Relaxed structures from a DFT study of the B20 CoSi(001) / 7.8 Cl atoms per nm² / B20 CoSi(001) junction

They can include metastable forms and reference structures, such as a clean host or a free molecule. Learned potentials proposed many of the starting structures, and made any amorphous part.

The stack (Cl6Co81Si81), relaxed in r2SCAN under constraints:
168
Lattice="8.7648 0 0 0 8.7648 0 0 0 38" pbc="T T F"
Si 0.047 0.868 6.547
Si 4.429 0.868 6.547
Co 0.915 3.106 6.5
Co 5.297 3.106 6.5
Si 0.047 5.25 6.547
Si 4.429 5.25 6.547
Co 0.915 7.488 6.5
Co 5.297 7.488 6.5
Co 2.191 0.915 7.415
Co 6.574 0.915 7.415
Si 3.059 3.059 7.368
Si 7.441 3.059 7.368
Co 2.191 5.297 7.415
Co 6.574 5.297 7.415
Si 3.059 7.441 7.368
Si 7.441 7.441 7.368
Co 0 0 8.691
Co 4.382 0 8.691
Si 0.868 2.238 8.738
Si 5.25 2.238 8.738
Co 0 4.382 8.691
Co 4.382 4.382 8.691
Si 0.868 6.621 8.738
Si 5.25 6.621 8.738
Si 2.238 0.047 9.559
Si 6.621 0.047 9.559
Co 3.106 2.191 9.606
Co 7.488 2.191 9.606
Si 2.238 4.429 9.559
Si 6.621 4.429 9.559
Co 3.106 6.574 9.606
Co 7.488 6.574 9.606
Si 0.05 0.865 10.935
Si 4.43 0.865 10.938
Co 0.915 3.099 10.889
Co 5.294 3.099 10.889
Si 0.049 5.246 10.931
Si 4.427 5.244 10.934
Co 0.915 7.484 10.886
Co 5.292 7.483 10.886
Si 7.435 7.443 11.744
Co 2.193 0.912 11.797
Co 6.572 0.915 11.795
Si 3.055 3.054 11.757
Si 7.434 3.053 11.752
Co 2.191 5.294 11.793
Co 6.572 5.293 11.784
Si 3.055 7.44 11.754
Co 4.36 0 13.083
Co 8.742 0.002 13.075
Si 0.868 2.235 13.135
Si 5.248 2.237 13.143
Co 4.357 4.381 13.076
Co 8.741 4.376 13.065
Si 0.871 6.618 13.121
Si 5.242 6.609 13.123
Si 6.611 4.451 13.947
Si 2.242 0.082 13.975
Si 6.62 0.082 13.963
Co 3.115 2.21 14.003
Co 7.495 2.216 13.998
Si 2.237 4.454 13.963
Co 3.116 6.586 13.992
Co 7.493 6.575 13.952
Co 0.897 3.132 15.214
Co 5.297 3.148 15.229
Co 0.901 7.51 15.203
Co 5.286 7.503 15.193
Si 0.064 0.895 15.421
Si 4.44 0.892 15.444
Si 0.033 5.263 15.406
Si 4.427 5.269 15.492
Co 2.234 0.987 16.133
Co 6.642 0.981 16.121
Co 2.195 5.396 16.078
Co 6.622 5.425 16.145
Si 7.46 7.545 16.06
Si 3.053 3.185 16.177
Si 7.445 3.208 16.203
Si 3.089 7.558 16.163
Cl 1.658 0.701 18.301
Cl 6.25 0.789 18.305
Cl 8.421 3.059 18.277
Cl 3.961 3.215 18.313
Cl 1.61 5.542 18.267
Si 6.828 5.544 18.306
Cl 4.039 7.393 18.289
Co 8.64 6.318 19.325
Si 3.002 3.123 20.442
Si 7.388 3.152 20.431
Co 2.182 0.91 20.495
Co 6.567 0.953 20.506
Co 2.16 5.323 20.496
Co 6.554 5.292 20.472
Si 3.052 7.523 20.464
Si 7.332 7.603 20.488
Si 4.383 5.416 21.123
Si 8.763 1.041 21.202
Si 4.377 1.053 21.172
Si 0.005 5.358 21.291
Co 0.85 3.166 21.422
Co 5.238 3.196 21.396
Co 0.891 7.565 21.416
Co 5.224 7.555 21.433
Co 3.064 4.11 22.613
Co 3.066 8.491 22.635
Co 7.433 8.494 22.648
Si 2.189 1.845 22.653
Si 6.566 1.863 22.655
Co 7.441 4.091 22.661
Si 2.195 6.232 22.656
Si 6.568 6.235 22.662
Co 4.309 1.935 23.54
Si 0.822 4.058 23.506
Si 5.192 4.081 23.484
Co 8.695 6.307 23.545
Si 0.812 8.458 23.492
Si 5.189 8.46 23.503
Co 8.687 1.922 23.558
Co 4.302 6.308 23.552
Co 2.139 1.014 24.828
Co 6.518 1.014 24.829
Co 2.14 5.393 24.826
Co 6.521 5.397 24.832
Si 7.381 3.249 24.878
Si 3.005 3.252 24.867
Si 3.003 7.635 24.871
Si 7.383 7.633 24.871
Si 4.376 1.065 25.687
Si 8.762 1.059 25.692
Co 0.864 3.207 25.738
Co 5.241 3.208 25.735
Si 4.378 5.443 25.688
Si 8.761 5.444 25.689
Co 0.862 7.59 25.735
Co 5.242 7.591 25.739
Co 3.054 4.117 27.018
Co 7.436 4.117 27.018
Co 3.054 8.499 27.018
Co 7.436 8.499 27.018
Si 2.186 1.878 27.065
Si 6.569 1.878 27.065
Si 2.186 6.261 27.065
Si 6.569 6.261 27.065
Co 4.33 1.926 27.932
Co 8.713 1.926 27.932
Si 0.816 4.07 27.885
Si 5.198 4.07 27.885
Co 4.33 6.308 27.932
Co 8.713 6.308 27.932
Si 0.816 8.452 27.885
Si 5.198 8.452 27.885
Co 2.139 1.011 29.209
Co 6.522 1.011 29.209
Co 2.139 5.393 29.209
Co 6.522 5.393 29.209
Si 3.007 3.249 29.256
Si 7.389 3.249 29.256
Si 3.007 7.632 29.256
Si 7.389 7.632 29.256
Si 4.378 1.058 30.076
Si 8.76 1.058 30.076
Co 0.863 3.202 30.124
Co 5.245 3.202 30.124
Si 4.378 5.44 30.076
Si 8.76 5.44 30.076
Co 0.863 7.584 30.124
Co 5.245 7.584 30.124

The stack (Cl6Co81Si81), relaxed in r2SCAN under constraints:
168
Lattice="8.7648 0 0 0 8.7648 0 0 0 38" pbc="T T F"
Si 0.047 0.868 6.547
Si 4.429 0.868 6.547
Co 0.915 3.106 6.5
Co 5.297 3.106 6.5
Si 0.047 5.25 6.547
Si 4.429 5.25 6.547
Co 0.915 7.488 6.5
Co 5.297 7.488 6.5
Co 2.191 0.915 7.415
Co 6.574 0.915 7.415
Si 3.059 3.059 7.368
Si 7.441 3.059 7.368
Co 2.191 5.297 7.415
Co 6.574 5.297 7.415
Si 3.059 7.441 7.368
Si 7.441 7.441 7.368
Co 0 0 8.691
Co 4.382 0 8.691
Si 0.868 2.238 8.738
Si 5.25 2.238 8.738
Co 0 4.382 8.691
Co 4.382 4.382 8.691
Si 0.868 6.621 8.738
Si 5.25 6.621 8.738
Si 2.238 0.047 9.559
Si 6.621 0.047 9.559
Co 3.106 2.191 9.606
Co 7.488 2.191 9.606
Si 2.238 4.429 9.559
Si 6.621 4.429 9.559
Co 3.106 6.574 9.606
Co 7.488 6.574 9.606
Si 0.049 0.866 10.935
Si 4.431 0.863 10.939
Co 0.911 3.1 10.887
Co 5.296 3.099 10.888
Si 0.047 5.246 10.931
Si 4.43 5.247 10.934
Co 0.915 7.485 10.886
Co 5.295 7.484 10.889
Si 3.05 3.055 11.749
Si 7.436 7.443 11.747
Co 2.188 0.911 11.794
Co 6.578 0.917 11.8
Si 7.435 3.054 11.756
Co 2.187 5.295 11.79
Co 6.574 5.296 11.789
Si 3.057 7.439 11.754
Co 8.745 0.002 13.077
Si 0.857 2.234 13.138
Si 5.249 2.237 13.129
Co 4.347 4.383 13.065
Co 8.739 4.375 13.07
Si 0.87 6.619 13.121
Si 5.251 6.611 13.136
Co 4.368 8.763 13.083
Si 2.243 0.073 13.966
Si 6.633 0.086 13.98
Co 3.102 2.203 13.974
Co 7.494 2.207 14.026
Si 2.221 4.45 13.96
Si 6.628 4.457 13.956
Co 3.112 6.577 13.99
Co 7.507 6.601 13.96
Co 0.875 3.125 15.233
Co 5.294 3.147 15.186
Co 0.909 7.507 15.204
Co 5.31 7.517 15.21
Si 0.068 0.883 15.439
Si 4.452 0.891 15.419
Si 0.035 5.268 15.432
Si 4.423 5.282 15.475
Co 2.267 1 16.129
Si 3.079 3.181 16.084
Co 2.209 5.347 16.102
Co 6.608 5.444 16.082
Si 3.064 7.532 16.146
Co 6.639 1.038 16.178
Si 7.49 7.537 16.173
Si 7.411 3.24 16.282
Si 6.692 5.009 18.176
Cl 6.111 0.753 18.31
Cl 1.842 1.111 18.307
Cl 4.174 3.21 18.305
Cl 1.609 4.978 18.28
Cl 4.038 7.251 18.268
Cl 8.563 7.574 18.319
Co 6.455 2.882 18.748
Si 7.622 7.223 20.344
Co 2.418 0.721 20.443
Si 3.261 2.916 20.437
Si 7.785 2.88 20.444
Co 6.758 5.029 20.353
Si 3.206 7.284 20.382
Co 6.779 0.7 20.458
Co 2.363 5.067 20.454
Si 4.599 0.806 21.137
Si 0.198 5.194 21.114
Si 4.581 5.207 21.073
Si 0.251 0.792 21.165
Co 5.484 2.954 21.31
Co 1.069 7.323 21.347
Co 5.472 7.306 21.323
Co 1.11 2.945 21.382
Co 7.67 8.232 22.543
Si 2.427 1.607 22.607
Si 6.807 1.618 22.581
Co 3.296 3.881 22.569
Co 7.681 3.864 22.564
Si 2.407 5.997 22.588
Si 6.789 5.981 22.58
Co 3.291 8.24 22.56
Si 1.044 3.844 23.442
Si 5.434 3.84 23.407
Si 1.043 8.213 23.428
Si 5.43 8.212 23.409
Co 0.159 1.682 23.487
Co 4.554 1.692 23.468
Co 0.144 6.074 23.478
Co 4.537 6.067 23.471
Co 6.753 0.772 24.749
Co 2.374 0.774 24.765
Si 3.238 3.014 24.799
Si 7.616 3.011 24.802
Co 2.372 5.162 24.762
Co 6.754 5.152 24.757
Si 3.236 7.395 24.797
Si 7.612 7.396 24.796
Si 0.229 0.821 25.62
Si 4.612 0.823 25.613
Si 0.226 5.207 25.619
Si 4.611 5.205 25.613
Co 1.095 2.97 25.665
Co 5.476 2.969 25.661
Co 1.092 7.351 25.663
Co 5.475 7.352 25.66
Co 3.286 3.878 26.945
Co 7.669 3.878 26.945
Co 3.286 8.261 26.945
Co 7.669 8.261 26.945
Si 2.419 1.64 26.992
Si 6.801 1.64 26.992
Si 2.419 6.022 26.992
Si 6.801 6.022 26.992
Si 1.048 3.831 27.812
Si 5.43 3.831 27.812
Si 1.048 8.213 27.812
Si 5.43 8.213 27.812
Co 0.18 1.687 27.859
Co 4.563 1.687 27.859
Co 0.18 6.069 27.859
Co 4.563 6.069 27.859
Co 2.372 0.772 29.136
Co 6.754 0.772 29.136
Co 2.372 5.155 29.136
Co 6.754 5.155 29.136
Si 3.239 3.011 29.183
Si 7.622 3.011 29.183
Si 3.239 7.393 29.183
Si 7.622 7.393 29.183
Si 0.228 0.819 30.003
Si 4.61 0.819 30.003
Si 0.228 5.202 30.003
Si 4.61 5.202 30.003
Co 1.095 2.964 30.05
Co 5.477 2.964 30.05
Co 1.095 7.346 30.05
Co 5.477 7.346 30.05

The stack (Cl6Co80Si80), relaxed in r2SCAN under constraints:
166
Lattice="8.7648 0 0 0 8.7648 0 0 0 38" pbc="T T F"
Si 0.047 0.868 6.547
Si 4.429 0.868 6.547
Co 0.915 3.106 6.5
Co 5.297 3.106 6.5
Si 0.047 5.25 6.547
Si 4.429 5.25 6.547
Co 0.915 7.488 6.5
Co 5.297 7.488 6.5
Co 2.191 0.915 7.415
Co 6.574 0.915 7.415
Si 3.059 3.059 7.368
Si 7.441 3.059 7.368
Co 2.191 5.297 7.415
Co 6.574 5.297 7.415
Si 3.059 7.441 7.368
Si 7.441 7.441 7.368
Co 0 0 8.691
Co 4.382 0 8.691
Si 0.868 2.238 8.738
Si 5.25 2.238 8.738
Co 0 4.382 8.691
Co 4.382 4.382 8.691
Si 0.868 6.621 8.738
Si 5.25 6.621 8.738
Si 2.238 0.047 9.559
Si 6.621 0.047 9.559
Co 3.106 2.191 9.606
Co 7.488 2.191 9.606
Si 2.238 4.429 9.559
Si 6.621 4.429 9.559
Co 3.106 6.574 9.606
Co 7.488 6.574 9.606
Si 0.046 0.864 10.939
Si 4.428 0.864 10.939
Co 0.912 3.098 10.89
Co 5.294 3.098 10.89
Si 0.048 5.245 10.932
Si 4.43 5.245 10.932
Co 0.91 7.486 10.885
Co 5.293 7.486 10.885
Si 3.053 7.443 11.749
Si 7.436 7.443 11.749
Co 2.189 0.909 11.798
Co 6.572 0.909 11.798
Si 3.051 3.053 11.754
Si 7.433 3.053 11.754
Co 2.191 5.293 11.791
Co 6.574 5.293 11.791
Co 4.36 0.003 13.086
Co 8.742 0.003 13.086
Si 0.859 2.23 13.133
Si 5.241 2.23 13.133
Co 4.364 4.38 13.069
Co 8.747 4.38 13.069
Si 0.866 6.622 13.118
Si 5.249 6.622 13.118
Si 2.232 0.076 13.983
Si 6.614 0.076 13.983
Co 3.102 2.184 13.986
Co 7.484 2.184 13.986
Si 2.247 4.446 13.965
Si 6.629 4.446 13.965
Co 3.11 6.587 13.962
Co 7.492 6.587 13.962
Co 0.893 3.125 15.221
Co 5.276 3.125 15.221
Co 0.892 7.506 15.226
Co 5.275 7.506 15.226
Si 0.09 5.278 15.392
Si 4.473 5.278 15.392
Si 0.071 0.9 15.474
Si 4.454 0.9 15.474
Si 3.075 3.155 16.134
Si 7.457 3.155 16.134
Co 2.281 5.391 16.11
Co 6.663 5.391 16.11
Si 3.06 7.542 16.078
Si 7.443 7.542 16.078
Co 2.26 1 16.199
Co 6.642 1 16.199
Cl 2.793 4.307 18.059
Cl 7.175 4.307 18.059
Cl 2.14 0.975 18.502
Cl 6.521 0.975 18.502
Cl 0.697 6.742 18.908
Cl 5.079 6.742 18.908
Co 1.508 1.231 20.719
Co 5.89 1.231 20.719
Si 0.691 3.395 20.829
Si 5.073 3.395 20.829
Co 1.486 5.559 20.824
Co 5.868 5.559 20.824
Si 0.678 7.829 20.799
Si 5.061 7.829 20.799
Si 3.694 1.13 21.444
Si 8.076 1.13 21.444
Si 3.654 5.489 21.542
Si 8.037 5.488 21.542
Co 2.862 3.333 21.69
Co 7.245 3.333 21.69
Co 2.846 7.747 21.712
Co 7.228 7.747 21.712
Si 1.525 0.322 22.945
Si 5.907 0.322 22.945
Co 0.649 2.424 22.933
Co 5.031 2.424 22.933
Co 0.627 6.837 22.927
Co 5.009 6.837 22.927
Si 1.507 4.685 22.951
Si 5.89 4.685 22.951
Co 3.776 0.246 23.834
Co 8.158 0.246 23.834
Si 2.89 2.469 23.787
Si 7.272 2.469 23.787
Co 3.762 4.618 23.841
Co 8.144 4.618 23.841
Si 2.878 6.859 23.791
Si 7.261 6.859 23.791
Co 1.559 1.15 25.123
Co 5.941 1.15 25.123
Co 1.554 5.531 25.119
Co 5.936 5.531 25.119
Si 0.696 3.293 25.161
Si 5.079 3.293 25.161
Si 0.692 7.677 25.16
Si 5.075 7.677 25.16
Si 3.702 1.101 25.979
Si 8.085 1.101 25.979
Co 2.837 3.337 26.027
Co 7.22 3.337 26.027
Si 3.7 5.484 25.98
Si 8.082 5.484 25.98
Co 2.836 7.721 26.025
Co 7.218 7.721 26.025
Co 0.643 2.429 27.308
Co 5.025 2.429 27.308
Co 0.643 6.811 27.308
Co 5.025 6.811 27.308
Si 1.511 0.285 27.356
Si 5.893 0.285 27.356
Si 1.511 4.667 27.356
Si 5.893 4.667 27.356
Co 3.749 0.238 28.223
Co 8.131 0.238 28.223
Si 2.881 2.476 28.176
Si 7.264 2.476 28.176
Co 3.749 4.62 28.223
Co 8.131 4.62 28.223
Si 2.881 6.858 28.176
Si 7.264 6.858 28.176
Co 1.558 1.152 29.5
Co 5.94 1.152 29.5
Si 0.69 3.296 29.547
Si 5.073 3.296 29.547
Co 1.558 5.535 29.5
Co 5.94 5.535 29.5
Si 0.69 7.679 29.547
Si 5.073 7.679 29.547
Si 3.702 1.105 30.367
Si 8.084 1.105 30.367
Co 2.834 3.344 30.414
Co 7.217 3.344 30.414
Si 3.702 5.488 30.367
Si 8.084 5.488 30.367
Co 2.834 7.726 30.414
Co 7.217 7.726 30.414

The stack (Cl6Co81Si81), relaxed in r2SCAN under constraints:
168
Lattice="8.7648 0 0 0 8.7648 0 0 0 38" pbc="T T F"
Si 0.047 0.868 6.547
Si 4.429 0.868 6.547
Co 0.915 3.106 6.5
Co 5.297 3.106 6.5
Si 0.047 5.25 6.547
Si 4.429 5.25 6.547
Co 0.915 7.488 6.5
Co 5.297 7.488 6.5
Co 2.191 0.915 7.415
Co 6.574 0.915 7.415
Si 3.059 3.059 7.368
Si 7.441 3.059 7.368
Co 2.191 5.297 7.415
Co 6.574 5.297 7.415
Si 3.059 7.441 7.368
Si 7.441 7.441 7.368
Co 0 0 8.691
Co 4.382 0 8.691
Si 0.868 2.238 8.738
Si 5.25 2.238 8.738
Co 0 4.382 8.691
Co 4.382 4.382 8.691
Si 0.868 6.621 8.738
Si 5.25 6.621 8.738
Si 2.238 0.047 9.559
Si 6.621 0.047 9.559
Co 3.106 2.191 9.606
Co 7.488 2.191 9.606
Si 2.238 4.429 9.559
Si 6.621 4.429 9.559
Co 3.106 6.574 9.606
Co 7.488 6.574 9.606
Si 0.046 0.861 10.934
Si 4.43 0.86 10.939
Co 0.911 3.099 10.884
Co 5.294 3.099 10.888
Si 0.048 5.249 10.928
Si 4.43 5.247 10.934
Co 0.914 7.484 10.887
Co 5.295 7.481 10.891
Si 3.051 3.055 11.747
Si 7.435 3.053 11.749
Co 2.189 0.903 11.789
Co 6.573 0.906 11.802
Co 2.187 5.298 11.783
Co 6.575 5.297 11.789
Si 3.055 7.437 11.755
Si 7.435 7.437 11.754
Si 0.858 2.228 13.119
Si 5.245 2.235 13.124
Co 4.346 4.39 13.067
Co 8.736 4.389 13.057
Si 0.862 6.617 13.134
Si 5.247 6.604 13.141
Co 4.371 8.751 13.087
Co 8.739 8.755 13.074
Si 2.21 4.465 13.941
Si 2.232 0.056 13.957
Si 6.642 0.067 13.997
Co 3.097 2.188 13.95
Co 7.499 2.187 13.964
Si 6.616 4.458 13.951
Co 3.101 6.575 13.991
Co 7.502 6.574 13.993
Co 0.872 3.135 15.198
Co 5.271 3.161 15.188
Co 0.896 7.521 15.226
Co 5.323 7.479 15.231
Si 4.442 0.811 15.376
Si 0.047 0.896 15.477
Si 0.05 5.298 15.472
Si 4.438 5.3 15.482
Si 3.025 3.237 16.009
Co 2.257 0.928 16.117
Si 7.453 3.198 16.054
Co 2.213 5.363 16.128
Co 6.63 1.044 16.176
Co 6.644 5.377 16.193
Si 3.066 7.496 16.182
Si 7.48 7.526 16.215
Co 4.222 1.965 17.283
Cl 6.147 1.019 18.365
Cl 2.345 1.387 18.367
Cl 1.691 5.046 18.362
Si 6.511 5.172 18.375
Cl 4.04 7.402 18.366
Cl 8.589 7.765 18.41
Cl 4.68 3.764 18.503
Si 3.205 7.57 20.52
Si 7.615 7.58 20.47
Co 2.427 1.039 20.594
Co 6.767 1.055 20.573
Si 7.592 3.25 20.649
Co 2.357 5.348 20.598
Co 6.764 5.378 20.55
Si 3.213 3.237 20.726
Si 0.217 1.12 21.25
Si 4.61 1.121 21.313
Si 0.189 5.52 21.256
Si 4.578 5.531 21.272
Co 1.026 3.267 21.533
Co 5.458 7.64 21.482
Co 1.062 7.652 21.479
Co 5.432 3.288 21.558
Si 6.775 1.936 22.749
Si 2.38 6.327 22.743
Co 3.264 8.566 22.713
Co 7.65 8.575 22.691
Si 2.373 1.926 22.771
Co 3.256 4.211 22.774
Co 7.647 4.22 22.752
Si 6.769 6.336 22.757
Co 0.121 2.012 23.641
Co 4.508 2.01 23.647
Si 1.007 4.171 23.608
Si 5.394 4.176 23.614
Co 0.128 6.411 23.643
Co 4.509 6.407 23.643
Si 1.016 8.545 23.57
Si 5.402 8.544 23.571
Co 2.338 1.101 24.929
Co 6.726 1.101 24.918
Co 2.337 5.494 24.93
Co 6.725 5.494 24.93
Si 3.201 3.339 24.976
Si 7.584 3.341 24.971
Si 3.202 7.728 24.959
Si 7.587 7.732 24.957
Si 0.197 1.151 25.783
Si 4.582 1.15 25.783
Co 1.058 3.299 25.834
Co 5.443 3.299 25.833
Si 0.196 5.541 25.785
Si 4.576 5.541 25.785
Co 1.062 7.684 25.826
Co 5.447 7.685 25.825
Co 3.254 4.209 27.112
Co 7.637 4.209 27.112
Co 3.254 8.591 27.112
Co 7.637 8.591 27.112
Si 2.387 1.97 27.159
Si 6.769 1.97 27.159
Si 2.387 6.353 27.159
Si 6.769 6.353 27.159
Co 0.149 2.017 28.026
Co 4.531 2.017 28.026
Si 1.016 4.162 27.979
Si 5.399 4.162 27.979
Co 0.149 6.4 28.026
Co 4.531 6.4 28.026
Si 1.016 8.544 27.979
Si 5.399 8.544 27.979
Co 2.34 1.103 29.303
Co 6.722 1.103 29.303
Si 3.207 3.341 29.35
Si 7.59 3.341 29.35
Co 2.34 5.485 29.303
Co 6.722 5.485 29.303
Si 3.207 7.724 29.35
Si 7.59 7.724 29.35
Si 0.196 1.15 30.17
Si 4.578 1.15 30.17
Co 1.063 3.294 30.217
Co 5.446 3.294 30.217
Si 0.196 5.532 30.17
Si 4.578 5.532 30.17
Co 1.063 7.676 30.217
Co 5.446 7.676 30.217

The stack (Cl6Co81Si81), relaxed in r2SCAN under constraints:
168
Lattice="8.7648 0 0 0 8.7648 0 0 0 38" pbc="T T F"
Si 0.047 0.868 6.547
Si 4.429 0.868 6.547
Co 0.915 3.106 6.5
Co 5.297 3.106 6.5
Si 0.047 5.25 6.547
Si 4.429 5.25 6.547
Co 0.915 7.488 6.5
Co 5.297 7.488 6.5
Co 2.191 0.915 7.415
Co 6.574 0.915 7.415
Si 3.059 3.059 7.368
Si 7.441 3.059 7.368
Co 2.191 5.297 7.415
Co 6.574 5.297 7.415
Si 3.059 7.441 7.368
Si 7.441 7.441 7.368
Co 0 0 8.691
Co 4.382 0 8.691
Si 0.868 2.238 8.738
Si 5.25 2.238 8.738
Co 0 4.382 8.691
Co 4.382 4.382 8.691
Si 0.868 6.621 8.738
Si 5.25 6.621 8.738
Si 2.238 0.047 9.559
Si 6.621 0.047 9.559
Co 3.106 2.191 9.606
Co 7.488 2.191 9.606
Si 2.238 4.429 9.559
Si 6.621 4.429 9.559
Co 3.106 6.574 9.606
Co 7.488 6.574 9.606
Si 0.045 0.861 10.94
Si 4.432 0.863 10.94
Co 0.91 3.099 10.885
Co 5.295 3.099 10.888
Si 0.044 5.248 10.932
Si 4.433 5.249 10.932
Co 0.91 7.485 10.888
Co 5.299 7.485 10.89
Si 3.054 3.054 11.744
Si 7.434 3.055 11.75
Si 3.056 7.445 11.749
Co 2.19 0.907 11.793
Co 6.575 0.909 11.801
Co 2.188 5.298 11.779
Co 6.573 5.301 11.791
Si 7.439 7.444 11.759
Co 8.748 0 13.094
Si 0.854 2.226 13.121
Si 5.248 2.231 13.132
Co 4.363 4.381 13.064
Co 8.734 4.382 13.067
Si 0.867 6.618 13.137
Si 5.26 6.624 13.142
Co 4.37 8.764 13.086
Si 2.224 4.443 13.913
Si 6.615 4.46 13.946
Si 2.238 0.07 13.977
Si 6.626 0.076 14
Co 3.108 2.185 13.965
Co 7.485 2.194 13.985
Co 3.114 6.585 13.951
Co 7.507 6.616 13.995
Co 0.888 3.126 15.198
Co 5.262 3.134 15.223
Co 0.901 7.511 15.239
Co 5.286 7.511 15.25
Si 0.058 5.276 15.442
Si 0.06 0.891 15.476
Si 4.453 0.894 15.458
Si 4.435 5.295 15.457
Si 3.052 3.181 16.027
Co 6.621 5.357 16.022
Si 7.44 3.189 16.077
Co 2.251 5.357 16.077
Si 3.057 7.528 16.092
Co 2.272 1.013 16.174
Co 6.633 1.027 16.181
Si 7.442 7.565 16.235
Si 2.612 5.173 18.195
Cl 6.037 1.025 18.43
Cl 1.744 1.088 18.425
Cl 8.029 7.158 18.47
Cl 8.095 3.685 18.619
Cl 4.222 3.713 18.674
Cl 3.791 7.11 18.735
Co 1.119 4.458 19.659
Si 2.526 1.143 20.668
Si 6.879 1.163 20.681
Co 3.356 3.399 20.796
Co 7.712 3.415 20.81
Co 7.686 7.717 20.796
Si 2.471 5.598 20.944
Co 3.342 7.73 20.866
Si 6.858 5.553 20.982
Si 1.172 3.191 21.528
Si 5.536 3.256 21.539
Si 1.112 7.693 21.505
Si 5.513 7.671 21.529
Co 0.271 1.117 21.691
Co 4.664 1.128 21.7
Co 0.289 5.548 21.787
Co 4.67 5.507 21.792
Co 2.468 0.211 22.941
Co 6.851 0.211 22.938
Si 3.341 2.445 22.965
Si 7.713 2.448 22.963
Co 2.46 4.56 22.999
Co 6.839 4.565 23.033
Si 3.343 6.849 23.024
Si 7.723 6.857 23.007
Si 0.327 0.239 23.804
Si 4.709 0.24 23.805
Si 0.329 4.618 23.844
Co 1.212 2.37 23.862
Co 5.593 2.366 23.875
Si 4.711 4.61 23.853
Co 1.22 6.784 23.892
Co 5.6 6.784 23.89
Si 2.52 1.056 25.194
Si 6.904 1.056 25.196
Co 3.381 3.285 25.159
Co 7.769 3.284 25.158
Si 2.518 5.44 25.21
Si 6.901 5.442 25.214
Co 3.386 7.687 25.169
Co 7.765 7.687 25.163
Si 1.147 3.243 26.016
Si 5.529 3.243 26.019
Si 1.142 7.636 26.023
Si 5.525 7.636 26.024
Co 0.28 1.103 26.063
Co 4.659 1.103 26.064
Co 0.281 5.485 26.071
Co 4.661 5.484 26.071
Co 2.468 0.193 27.35
Co 6.851 0.193 27.35
Co 2.468 4.576 27.35
Co 6.851 4.576 27.35
Si 3.336 2.432 27.397
Si 7.718 2.432 27.397
Si 3.336 6.814 27.397
Si 7.718 6.814 27.397
Si 0.324 0.24 28.217
Si 4.706 0.24 28.217
Si 0.324 4.623 28.217
Si 4.706 4.623 28.217
Co 1.192 2.384 28.264
Co 5.574 2.384 28.264
Co 1.192 6.767 28.264
Co 5.574 6.767 28.264
Co 3.383 3.299 29.541
Co 7.765 3.299 29.541
Co 3.383 7.681 29.541
Co 7.765 7.681 29.541
Si 2.515 1.061 29.588
Si 6.898 1.061 29.588
Si 2.515 5.443 29.588
Si 6.898 5.443 29.588
Si 1.144 3.252 30.408
Si 5.527 3.252 30.408
Si 1.144 7.634 30.408
Si 5.527 7.634 30.408
Co 0.277 1.108 30.456
Co 4.659 1.108 30.456
Co 0.277 5.49 30.456
Co 4.659 5.49 30.456
